Relaxed structures: P-6m2 GaSe(0001) on I-42d SiO2(101)

7 cells of GaSe(0001) on 4 of SiO2(101), with [5-4-10] along [010]; the film is strained by +1.9% and −1.8% in the plane and +0.1% along its normal. The learned potential PET-MAD placed the film on the substrate, for up to three pairs of terminations. DFT then relaxed up to 6 Å on each side of the interface, with the rest of the substrate held and the rest of the film rigid, and the same atoms of each slab alone.

The interface (56 Ga, 80 O, 56 Se and 40 Si atoms), relaxed in r2SCAN+rVV10:
232
Lattice="-9.7713 0 0 -4.8856 -8.7825 0 0 0 64" pbc="T T F"
O -11.681 -6.268 6.861
O -6.796 -6.268 6.861
Si -12.254 -6.561 8.253
Si -7.369 -6.561 8.253
O -13.494 -7.641 8.43
O -8.608 -7.641 8.43
O -11.11 -3.245 8.462
O -6.225 -3.245 8.462
Si -10.04 -2.191 8.915
Si -5.154 -2.191 8.915
O -8.03 -5.207 9.038
O -3.144 -5.207 9.038
O -5.521 -0.689 8.95
O -0.635 -0.689 8.95
O -8.594 -2.635 9.287
O -3.708 -2.635 9.287
Si -9.822 -7.939 9.409
Si -4.936 -7.939 9.409
O -11.121 -7.025 9.399
O -6.236 -7.025 9.399
Si -7.444 -3.815 9.428
Si -2.558 -3.815 9.428
O -14.155 -8.125 10.92
O -9.269 -8.125 10.92
O -11.702 -3.647 10.907
O -6.816 -3.647 10.907
Si -9.771 -8.154 12.454
Si -4.886 -8.154 12.454
O -8.55 -4.814 12.524
O -3.664 -4.814 12.524
Si -7.329 -3.762 12.454
Si -2.443 -3.762 12.454
O -6.107 -0.422 12.524
O -1.221 -0.422 12.524
O -10.299 -6.716 12.962
O -5.413 -6.716 12.962
O -7.856 -2.325 12.962
O -2.97 -2.325 12.962
O -13.435 -8.618 13.4
O -8.55 -8.618 13.4
O -10.993 -4.227 13.4
O -6.107 -4.227 13.4
Si -9.771 -5.279 13.469
Si -4.886 -5.279 13.469
Si -7.329 -0.887 13.469
Si -2.443 -0.887 13.469
O -9.244 -5.357 14.992
O -4.359 -5.357 14.992
O -6.801 -0.966 14.992
O -1.916 -0.966 14.992
Si -9.771 -5.436 16.514
Si -4.886 -5.436 16.514
Si -7.328 -1.044 16.514
Si -2.443 -1.044 16.514
O -10.993 -6.487 16.584
O -6.107 -6.487 16.584
O -8.55 -2.096 16.584
O -3.664 -2.096 16.584
O -12.741 -8.389 17.022
O -7.856 -8.389 17.022
O -10.299 -3.998 17.022
O -5.413 -3.998 17.022
Si -12.214 -6.952 17.529
Si -7.329 -6.952 17.529
O -8.55 -5.901 17.46
O -3.664 -5.901 17.46
Si -9.771 -2.561 17.529
Si -4.886 -2.561 17.529
O -6.107 -1.509 17.46
O -1.221 -1.509 17.46
O -11.687 -7.03 19.052
O -6.801 -7.03 19.052
O -9.244 -2.639 19.052
O -4.359 -2.639 19.052
O -13.435 -8.16 20.643
O -8.55 -8.16 20.643
Si -12.214 -7.109 20.574
Si -7.329 -7.109 20.574
O -10.993 -3.769 20.643
O -6.107 -3.769 20.643
Si -9.771 -2.718 20.574
Si -4.886 -2.718 20.574
O -12.741 -5.672 21.081
O -7.856 -5.672 21.081
O -10.298 -1.28 21.081
O -5.413 -1.28 21.081
O -10.992 -7.57 21.519
O -6.098 -7.592 21.539
O -8.553 -3.183 21.513
O -3.666 -3.171 21.505
Si -4.872 -8.656 21.616
Si -9.778 -8.627 21.583
Si -7.326 -4.221 21.577
Si -2.446 -4.217 21.603
O -6.686 -4.169 23.045
O -9.291 -8.743 23.11
O -11.732 -4.126 23.143
O -9.246 -0.251 23.11
O -8.693 -4.992 24.398
Si -7.148 -4.541 24.539
O -3.997 -7.086 24.633
Si -13.954 -8.668 24.671
Si -9.415 -8.532 24.692
Si -2.384 -3.958 24.7
O -3.889 -4.47 24.922
O -10.095 -7.136 25.062
O -6.189 -5.69 25.094
O -2.316 -2.39 25.213
O -7.916 -8.588 25.301
O -5.274 -1.05 25.349
O -6.973 -3.18 25.444
O -7.813 -0.668 25.356
Si -4.605 -5.835 25.505
Si -9.695 -5.611 25.535
O -11.091 -4.787 25.561
O -0.549 -0.431 25.565
Si -6.667 -1.673 25.834
Si -2.035 -0.941 25.821
O -8.929 -5.489 26.901
O -4.386 -6.125 27.013
Se -6.234 -2.02 28.24
Se -2.571 -0.783 28.237
Se -6.628 -5.813 28.34
Se -9.64 -3.06 28.314
Se -13.781 -8.298 28.409
Se -10.516 -7.205 28.375
Se -3.202 -4.425 28.4
Ga -8.932 -5.37 28.863
Ga -6.073 -7.822 29.522
Ga -5.328 -4.19 29.512
Ga -4.822 -0.353 29.461
Ga -12.506 -6.569 29.558
Ga -1.891 -2.832 29.591
Ga -8.323 -1.517 29.59
Ga -8.95 -5.323 31.599
Ga -5.447 -4.066 31.948
Ga -6.145 -7.837 31.951
Ga -12.414 -6.583 31.956
Ga -1.918 -2.788 31.981
Ga -8.232 -1.586 31.982
Ga -4.735 -0.319 31.951
Se -13.791 -8.269 33.069
Se -10.301 -7.014 33.069
Se -6.811 -5.76 33.069
Se -3.322 -4.505 33.069
Se -9.603 -3.25 33.069
Se -6.113 -1.996 33.069
Se -2.624 -0.741 33.069
Se -11.686 -8.69 36.347
Se -8.197 -7.435 36.347
Se -4.707 -6.18 36.347
Se -10.988 -4.926 36.347
Se -7.499 -3.671 36.347
Se -4.009 -2.416 36.347
Se -10.29 -1.162 36.347
Ga -13.8 -8.26 37.505
Ga -10.31 -7.005 37.505
Ga -6.821 -5.751 37.505
Ga -3.331 -4.496 37.505
Ga -9.612 -3.241 37.505
Ga -6.123 -1.987 37.505
Ga -2.633 -0.732 37.505
Ga -13.801 -8.263 39.938
Ga -10.311 -7.009 39.938
Ga -6.821 -5.754 39.938
Ga -3.331 -4.499 39.938
Ga -9.613 -3.245 39.938
Ga -6.123 -1.99 39.938
Ga -2.634 -0.736 39.938
Se -11.688 -8.692 41.094
Se -8.198 -7.438 41.094
Se -4.708 -6.183 41.094
Se -10.99 -4.928 41.094
Se -7.5 -3.674 41.094
Se -4.011 -2.419 41.094
Se -10.292 -1.165 41.094
Se -13.79 -8.267 44.376
Se -10.3 -7.012 44.376
Se -6.81 -5.758 44.376
Se -3.321 -4.503 44.376
Se -9.602 -3.248 44.376
Se -6.112 -1.994 44.376
Se -2.623 -0.739 44.376
Ga -6.132 -7.838 45.531
Ga -12.413 -6.583 45.531
Ga -8.924 -5.329 45.531
Ga -5.434 -4.074 45.531
Ga -1.944 -2.819 45.531
Ga -8.226 -1.565 45.531
Ga -4.736 -0.31 45.531
Ga -6.131 -7.841 47.963
Ga -12.413 -6.586 47.963
Ga -8.923 -5.332 47.963
Ga -5.434 -4.077 47.963
Ga -1.944 -2.822 47.963
Ga -8.225 -1.568 47.963
Ga -4.736 -0.313 47.963
Se -13.791 -8.269 49.118
Se -10.301 -7.014 49.118
Se -6.811 -5.76 49.118
Se -3.322 -4.505 49.118
Se -9.603 -3.25 49.118
Se -6.113 -1.996 49.118
Se -2.624 -0.741 49.118
Se -11.686 -8.69 52.396
Se -8.197 -7.435 52.396
Se -4.707 -6.18 52.396
Se -10.988 -4.926 52.396
Se -7.499 -3.671 52.396
Se -4.009 -2.416 52.396
Se -10.29 -1.162 52.396
Ga -13.8 -8.26 53.553
Ga -10.311 -7.005 53.553
Ga -6.821 -5.75 53.553
Ga -3.331 -4.496 53.553
Ga -9.613 -3.241 53.553
Ga -6.123 -1.986 53.553
Ga -2.633 -0.732 53.553
Ga -13.803 -8.259 55.992
Ga -10.314 -7.004 55.992
Ga -6.824 -5.75 55.992
Ga -3.334 -4.495 55.992
Ga -9.616 -3.24 55.992
Ga -6.126 -1.986 55.992
Ga -2.636 -0.731 55.992
Se -11.689 -8.688 57.151
Se -8.2 -7.433 57.151
Se -4.71 -6.178 57.151
Se -10.991 -4.924 57.151
Se -7.502 -3.669 57.151
Se -4.012 -2.414 57.151
Se -10.293 -1.16 57.151

The strained slab of P-6m2 GaSe(0001) alone (56 Ga and 56 Se atoms), relaxed in r2SCAN+rVV10:
112
Lattice="-9.7713 0 0 -4.8856 -8.7825 0 0 0 43.2" pbc="T T F"
Se -13.788 -8.261 7.181
Se -10.299 -7.007 7.182
Se -6.809 -5.752 7.183
Se -3.319 -4.497 7.182
Se -9.601 -3.243 7.182
Se -6.112 -1.988 7.182
Se -2.622 -0.731 7.182
Ga -6.131 -7.832 8.341
Ga -12.413 -6.578 8.34
Ga -8.923 -5.323 8.34
Ga -5.434 -4.068 8.341
Ga -1.944 -2.812 8.34
Ga -8.226 -1.559 8.34
Ga -4.736 -0.304 8.34
Ga -6.128 -7.833 10.78
Ga -12.41 -6.578 10.779
Ga -8.921 -5.324 10.78
Ga -5.43 -4.069 10.78
Ga -1.941 -2.814 10.779
Ga -8.222 -1.56 10.78
Ga -4.732 -0.305 10.779
Se -13.786 -8.263 11.937
Se -10.296 -7.008 11.937
Se -6.806 -5.753 11.937
Se -3.316 -4.499 11.937
Se -9.598 -3.244 11.937
Se -6.108 -1.989 11.937
Se -2.618 -0.735 11.937
Se -11.681 -8.683 15.214
Se -8.191 -7.429 15.214
Se -4.701 -6.174 15.214
Se -10.983 -4.919 15.214
Se -7.493 -3.665 15.214
Se -4.003 -2.41 15.214
Se -10.285 -1.155 15.214
Ga -13.795 -8.254 16.372
Ga -10.305 -6.999 16.372
Ga -6.815 -5.744 16.372
Ga -3.325 -4.49 16.372
Ga -9.607 -3.235 16.372
Ga -6.117 -1.98 16.372
Ga -2.627 -0.726 16.372
Ga -13.795 -8.257 18.805
Ga -10.306 -7.002 18.805
Ga -6.816 -5.748 18.805
Ga -3.326 -4.493 18.805
Ga -9.608 -3.238 18.805
Ga -6.118 -1.984 18.805
Ga -2.628 -0.729 18.805
Se -11.683 -8.686 19.961
Se -8.193 -7.431 19.961
Se -4.703 -6.177 19.961
Se -10.985 -4.922 19.961
Se -7.495 -3.667 19.961
Se -4.005 -2.413 19.961
Se -10.287 -1.158 19.961
Se -13.784 -8.261 23.244
Se -10.295 -7.006 23.244
Se -6.805 -5.751 23.244
Se -3.315 -4.497 23.244
Se -9.597 -3.242 23.244
Se -6.107 -1.987 23.244
Se -2.617 -0.733 23.244
Ga -6.126 -7.832 24.398
Ga -12.408 -6.577 24.398
Ga -8.918 -5.322 24.398
Ga -5.428 -4.068 24.398
Ga -1.939 -2.813 24.398
Ga -8.22 -1.558 24.398
Ga -4.73 -0.304 24.398
Ga -6.126 -7.834 26.831
Ga -12.408 -6.58 26.831
Ga -8.918 -5.325 26.831
Ga -5.428 -4.07 26.831
Ga -1.938 -2.816 26.831
Ga -8.22 -1.561 26.831
Ga -4.73 -0.306 26.831
Se -13.786 -8.263 27.986
Se -10.296 -7.008 27.986
Se -6.806 -5.753 27.986
Se -3.316 -4.499 27.986
Se -9.598 -3.244 27.986
Se -6.108 -1.989 27.986
Se -2.618 -0.735 27.986
Se -11.681 -8.683 31.264
Se -8.191 -7.429 31.264
Se -4.701 -6.174 31.264
Se -10.983 -4.919 31.264
Se -7.493 -3.665 31.264
Se -4.003 -2.41 31.264
Se -10.285 -1.155 31.264
Ga -13.795 -8.253 32.421
Ga -10.305 -6.999 32.421
Ga -6.815 -5.744 32.421
Ga -3.326 -4.489 32.421
Ga -9.607 -3.235 32.421
Ga -6.118 -1.98 32.421
Ga -2.628 -0.725 32.421
Ga -13.798 -8.252 34.86
Ga -10.308 -6.998 34.86
Ga -6.818 -5.743 34.86
Ga -3.329 -4.489 34.86
Ga -9.61 -3.234 34.86
Ga -6.12 -1.979 34.86
Ga -2.631 -0.725 34.86
Se -11.684 -8.681 36.019
Se -8.194 -7.426 36.019
Se -4.704 -6.172 36.019
Se -10.986 -4.917 36.019
Se -7.496 -3.663 36.019
Se -4.006 -2.408 36.019
Se -10.288 -1.153 36.019

The interface (56 Ga, 80 O, 56 Se and 40 Si atoms), relaxed in r2SCAN+rVV10:
232
Lattice="-9.7713 0 0 -4.8856 -8.7825 0 0 0 64" pbc="T T F"
O -11.681 -6.268 6.858
O -6.796 -6.268 6.858
Si -12.254 -6.561 8.251
Si -7.369 -6.561 8.251
O -13.494 -7.641 8.428
O -8.608 -7.641 8.428
O -11.11 -3.245 8.46
O -6.225 -3.245 8.46
Si -10.04 -2.191 8.913
Si -5.154 -2.191 8.913
O -5.521 -0.689 8.948
O -0.635 -0.689 8.948
O -8.03 -5.207 9.036
O -3.144 -5.207 9.036
O -8.594 -2.635 9.285
O -3.708 -2.635 9.285
Si -9.822 -7.939 9.407
Si -4.936 -7.939 9.407
O -11.121 -7.025 9.396
O -6.236 -7.025 9.396
Si -7.444 -3.815 9.425
Si -2.558 -3.815 9.425
O -14.155 -8.125 10.918
O -9.269 -8.125 10.918
O -11.702 -3.647 10.905
O -6.816 -3.647 10.905
Si -9.771 -8.154 12.452
Si -4.886 -8.154 12.452
O -8.55 -4.814 12.521
O -3.664 -4.814 12.521
Si -7.329 -3.762 12.452
Si -2.443 -3.762 12.452
O -6.107 -0.422 12.521
O -1.221 -0.422 12.521
O -10.299 -6.716 12.959
O -5.413 -6.716 12.959
O -7.856 -2.325 12.959
O -2.97 -2.325 12.959
O -13.435 -8.618 13.398
O -8.55 -8.618 13.398
O -10.993 -4.227 13.398
O -6.107 -4.227 13.398
Si -9.771 -5.279 13.467
Si -4.886 -5.279 13.467
Si -7.329 -0.887 13.467
Si -2.443 -0.887 13.467
O -9.244 -5.357 14.989
O -4.359 -5.357 14.989
O -6.801 -0.966 14.989
O -1.916 -0.966 14.989
Si -9.771 -5.436 16.512
Si -4.886 -5.436 16.512
Si -7.328 -1.044 16.512
Si -2.443 -1.044 16.512
O -10.993 -6.487 16.581
O -6.107 -6.487 16.581
O -8.55 -2.096 16.581
O -3.664 -2.096 16.581
O -12.741 -8.389 17.019
O -7.856 -8.389 17.019
O -10.299 -3.998 17.019
O -5.413 -3.998 17.019
Si -12.214 -6.952 17.527
Si -7.329 -6.952 17.527
O -8.55 -5.901 17.457
O -3.664 -5.901 17.457
Si -9.771 -2.561 17.527
Si -4.886 -2.561 17.527
O -6.107 -1.509 17.457
O -1.221 -1.509 17.457
O -11.687 -7.03 19.049
O -6.801 -7.03 19.049
O -9.244 -2.639 19.049
O -4.359 -2.639 19.049
O -13.435 -8.16 20.641
O -8.55 -8.16 20.641
Si -12.214 -7.109 20.572
Si -7.329 -7.109 20.572
O -10.993 -3.769 20.641
O -6.107 -3.769 20.641
Si -9.771 -2.718 20.572
Si -4.886 -2.718 20.572
O -12.741 -5.672 21.079
O -7.856 -5.672 21.079
O -10.298 -1.28 21.079
O -5.413 -1.28 21.079
O -10.993 -7.569 21.517
O -6.098 -7.592 21.537
O -8.554 -3.183 21.51
O -3.665 -3.171 21.502
Si -4.872 -8.656 21.614
Si -9.779 -8.626 21.579
Si -7.326 -4.221 21.574
Si -2.447 -4.216 21.601
O -6.688 -4.167 23.043
O -9.29 -8.74 23.107
O -11.738 -4.126 23.143
O -9.239 -0.254 23.106
O -8.715 -4.951 24.393
Si -7.171 -4.498 24.54
O -4.064 -7.052 24.592
Si -13.967 -8.639 24.662
Si -9.411 -8.514 24.687
Si -2.397 -3.947 24.698
O -3.905 -4.445 24.921
O -10.089 -7.115 25.046
O -6.219 -5.633 25.134
O -2.321 -2.378 25.204
O -7.912 -8.57 25.294
O -7.017 -3.118 25.415
O -5.274 -1.024 25.355
O -7.803 -0.587 25.364
Si -4.63 -5.809 25.502
Si -9.707 -5.589 25.53
O -11.111 -4.78 25.566
O -0.548 -0.429 25.561
Si -6.68 -1.624 25.831
Si -2.037 -0.93 25.815
O -8.935 -5.472 26.893
O -4.378 -6.13 26.998
Se -6.245 -2.007 28.233
Se -2.58 -0.774 28.232
Se -6.634 -5.807 28.338
Se -9.651 -3.05 28.312
Se -13.791 -8.293 28.409
Se -10.525 -7.196 28.367
Se -3.213 -4.418 28.395
Ga -8.94 -5.361 28.852
Ga -6.083 -7.817 29.522
Ga -5.337 -4.183 29.511
Ga -4.833 -0.343 29.456
Ga -12.514 -6.562 29.553
Ga -1.904 -2.825 29.587
Ga -8.331 -1.511 29.589
Ga -8.959 -5.315 31.594
Ga -6.156 -7.829 31.95
Ga -5.458 -4.057 31.947
Ga -4.745 -0.31 31.946
Ga -12.423 -6.574 31.952
Ga -1.929 -2.78 31.977
Ga -8.243 -1.578 31.98
Se -13.801 -8.26 33.066
Se -10.312 -7.006 33.066
Se -6.822 -5.751 33.066
Se -3.332 -4.496 33.066
Se -9.614 -3.242 33.066
Se -6.124 -1.987 33.066
Se -2.634 -0.733 33.066
Se -6.132 -7.835 36.349
Se -12.413 -6.58 36.349
Se -8.924 -5.326 36.349
Se -5.434 -4.071 36.349
Se -1.944 -2.816 36.349
Se -8.226 -1.562 36.349
Se -4.736 -0.307 36.349
Ga -11.735 -8.661 37.504
Ga -8.245 -7.406 37.504
Ga -4.755 -6.151 37.504
Ga -11.037 -4.897 37.504
Ga -7.547 -3.642 37.504
Ga -4.057 -2.387 37.504
Ga -10.339 -1.133 37.504
Ga -11.735 -8.663 39.936
Ga -8.245 -7.409 39.936
Ga -4.755 -6.154 39.936
Ga -11.037 -4.899 39.936
Ga -7.547 -3.645 39.936
Ga -4.057 -2.39 39.936
Ga -10.339 -1.135 39.936
Se -6.133 -7.837 41.091
Se -12.415 -6.582 41.091
Se -8.925 -5.328 41.091
Se -5.435 -4.073 41.091
Se -1.945 -2.818 41.091
Se -8.227 -1.564 41.091
Se -4.737 -0.309 41.091
Se -13.8 -8.258 44.369
Se -10.31 -7.003 44.369
Se -6.82 -5.748 44.369
Se -3.33 -4.494 44.369
Se -9.612 -3.239 44.369
Se -6.122 -1.984 44.369
Se -2.632 -0.73 44.369
Ga -6.142 -7.828 45.527
Ga -12.424 -6.573 45.527
Ga -8.934 -5.319 45.527
Ga -5.444 -4.064 45.527
Ga -1.954 -2.809 45.527
Ga -8.236 -1.555 45.527
Ga -4.746 -0.3 45.527
Ga -6.143 -7.831 47.96
Ga -12.424 -6.577 47.96
Ga -8.935 -5.322 47.96
Ga -5.445 -4.067 47.96
Ga -1.955 -2.813 47.96
Ga -8.237 -1.558 47.96
Ga -4.747 -0.303 47.96
Se -13.801 -8.26 49.116
Se -10.312 -7.006 49.116
Se -6.822 -5.751 49.116
Se -3.332 -4.496 49.116
Se -9.614 -3.242 49.116
Se -6.124 -1.987 49.116
Se -2.634 -0.733 49.116
Se -6.132 -7.835 52.398
Se -12.413 -6.58 52.398
Se -8.924 -5.326 52.398
Se -5.434 -4.071 52.398
Se -1.944 -2.816 52.398
Se -8.226 -1.562 52.398
Se -4.736 -0.307 52.398
Ga -11.735 -8.66 53.556
Ga -8.246 -7.405 53.556
Ga -4.756 -6.15 53.556
Ga -11.037 -4.896 53.556
Ga -7.548 -3.641 53.556
Ga -4.058 -2.386 53.556
Ga -10.339 -1.132 53.556
Ga -11.739 -8.658 55.995
Ga -8.25 -7.404 55.995
Ga -4.76 -6.149 55.995
Ga -11.041 -4.894 55.995
Ga -7.552 -3.64 55.995
Ga -4.062 -2.385 55.995
Ga -10.343 -1.131 55.995
Se -6.136 -7.832 57.154
Se -12.417 -6.578 57.154
Se -8.927 -5.323 57.154
Se -5.438 -4.068 57.154
Se -1.948 -2.814 57.154
Se -8.229 -1.559 57.154
Se -4.74 -0.304 57.154

The strained slab of P-6m2 GaSe(0001) alone (56 Ga and 56 Se atoms), relaxed in r2SCAN+rVV10:
112
Lattice="-9.7713 0 0 -4.8856 -8.7825 0 0 0 43.2" pbc="T T F"
Se -11.571 -7.81 7.181
Se -8.083 -6.555 7.18
Se -4.593 -5.299 7.179
Se -10.875 -4.045 7.179
Se -7.386 -2.79 7.179
Se -3.895 -1.536 7.178
Se -0.405 -0.281 7.18
Ga -7.406 -8.636 8.338
Ga -13.687 -7.38 8.339
Ga -10.197 -6.124 8.338
Ga -6.707 -4.871 8.337
Ga -3.218 -3.616 8.338
Ga -9.499 -2.361 8.337
Ga -6.008 -1.109 8.338
Ga -7.403 -8.635 10.777
Ga -13.684 -7.381 10.777
Ga -10.194 -6.126 10.776
Ga -6.705 -4.872 10.777
Ga -3.214 -3.617 10.777
Ga -9.496 -2.362 10.777
Ga -6.007 -1.108 10.777
Se -11.57 -7.811 11.934
Se -8.08 -6.556 11.934
Se -4.59 -5.301 11.934
Se -10.872 -4.047 11.934
Se -7.382 -2.792 11.934
Se -3.893 -1.537 11.934
Se -0.403 -0.283 11.934
Se -7.39 -8.64 15.217
Se -13.672 -7.385 15.217
Se -10.182 -6.13 15.217
Se -6.692 -4.876 15.217
Se -3.203 -3.621 15.217
Se -9.484 -2.367 15.217
Se -5.994 -1.112 15.217
Ga -9.503 -8.211 16.372
Ga -6.014 -6.956 16.372
Ga -12.295 -5.701 16.372
Ga -8.806 -4.447 16.372
Ga -5.316 -3.192 16.372
Ga -1.826 -1.938 16.372
Ga -8.107 -0.683 16.372
Ga -9.503 -8.213 18.803
Ga -6.013 -6.959 18.803
Ga -12.295 -5.704 18.803
Ga -8.805 -4.449 18.803
Ga -5.315 -3.195 18.803
Ga -1.826 -1.94 18.803
Ga -8.107 -0.686 18.803
Se -7.391 -8.642 19.959
Se -13.673 -7.387 19.959
Se -10.183 -6.132 19.959
Se -6.693 -4.878 19.959
Se -3.204 -3.623 19.959
Se -9.485 -2.368 19.959
Se -5.995 -1.114 19.959
Se -11.568 -7.808 23.236
Se -8.079 -6.553 23.236
Se -4.589 -5.298 23.236
Se -10.87 -4.044 23.236
Se -7.38 -2.789 23.236
Se -3.891 -1.534 23.236
Se -0.401 -0.28 23.236
Ga -7.401 -8.633 24.395
Ga -13.682 -7.378 24.395
Ga -10.192 -6.123 24.395
Ga -6.703 -4.869 24.395
Ga -3.213 -3.614 24.395
Ga -9.494 -2.36 24.395
Ga -6.005 -1.105 24.395
Ga -7.401 -8.636 26.827
Ga -13.683 -7.381 26.827
Ga -10.193 -6.127 26.827
Ga -6.703 -4.872 26.827
Ga -3.213 -3.617 26.827
Ga -9.495 -2.363 26.827
Ga -6.005 -1.108 26.827
Se -11.57 -7.811 27.983
Se -8.08 -6.556 27.983
Se -4.59 -5.301 27.983
Se -10.872 -4.047 27.983
Se -7.382 -2.792 27.983
Se -3.893 -1.537 27.983
Se -0.403 -0.283 27.983
Se -7.39 -8.64 31.266
Se -13.672 -7.385 31.266
Se -10.182 -6.13 31.266
Se -6.692 -4.876 31.266
Se -3.203 -3.621 31.266
Se -9.484 -2.367 31.266
Se -5.994 -1.112 31.266
Ga -9.504 -8.21 32.424
Ga -6.014 -6.955 32.424
Ga -12.296 -5.7 32.424
Ga -8.806 -4.446 32.424
Ga -5.316 -3.191 32.424
Ga -1.827 -1.937 32.424
Ga -8.108 -0.682 32.424
Ga -9.508 -8.209 34.863
Ga -6.018 -6.954 34.863
Ga -12.3 -5.699 34.863
Ga -8.81 -4.445 34.863
Ga -5.32 -3.19 34.863
Ga -1.83 -1.935 34.863
Ga -8.112 -0.681 34.863
Se -7.394 -8.637 36.022
Se -13.675 -7.382 36.022
Se -10.186 -6.128 36.022
Se -6.696 -4.873 36.022
Se -3.206 -3.619 36.022
Se -9.488 -2.364 36.022
Se -5.998 -1.109 36.022
